Relaxed crystal structures

CrTi3S6 (R-3), relaxed in r2SCAN:
{"group": "R-3", "cell": {"a": 5.916, "c": 17.529}, "sites": [["Cr", "3a", 0, 0, 0], ["Ti", "3b", 0, 0, 0.5], ["Ti", "6c", 0, 0, 0.172], ["S", "18f", 0.0029, 0.34, 0.751]]}

CuCrTiSe4 (Imma), relaxed in r2SCAN:
{"group": "Imma", "cell": {"a": 7.321, "b": 7.491, "c": 10.461}, "sites": [["Cu", "4e", 0, 0.25, 0.6251], ["Cr", "4a", 0, 0, 0], ["Ti", "4c", 0.25, 0.25, 0.25], ["Se", "8h", 0, 0.0096, 0.2441], ["Se", "8i", 0.2354, 0.25, 0.0057]]}

CrTi2Se4 (C2/m), relaxed in r2SCAN:
{"group": "C2/m", "cell": {"a": 13.482, "b": 3.613, "c": 6.483, "beta": 115.59}, "sites": [["Cr", "2a", 0, 0, 0], ["Ti", "4i", 0.259, 0, 0.2977], ["Se", "4i", 0.1144, 0, 0.4526], ["Se", "4i", 0.3643, 0, 0.0195]]}

CuCrTiS4 (Imma), relaxed in r2SCAN:
{"group": "Imma", "cell": {"a": 6.971, "b": 7.095, "c": 9.914}, "sites": [["Cu", "4e", 0, 0.25, 0.6249], ["Cr", "4a", 0, 0, 0], ["Ti", "4c", 0.25, 0.25, 0.25], ["S", "8h", 0, 0.0101, 0.2441], ["S", "8i", 0.2347, 0.25, 0.0054]]}

Cr2TiS4 (C2/m), relaxed in r2SCAN:
{"group": "C2/m", "cell": {"a": 13.012, "b": 3.469, "c": 6.141, "beta": 117.68}, "sites": [["Cr", "4i", 0.2639, 0, 0.2781], ["Ti", "2a", 0, 0, 0], ["S", "4i", 0.1292, 0, 0.4477], ["S", "4i", 0.3649, 0, 0.0245]]}

TiCrRh2B2 (P-62m), relaxed in r2SCAN:
{"group": "P-62m", "cell": {"a": 8.517, "c": 3.183}, "sites": [["Ti", "3f", 0.4143, 0, 0], ["Cr", "3f", 0.8249, 0, 0], ["Rh", "6k", 0.1877, 0.7241, 0.5], ["B", "1b", 0, 0, 0.5], ["B", "2c", "1/3", "2/3", 0], ["B", "3g", 0.2034, 0, 0.5]]}
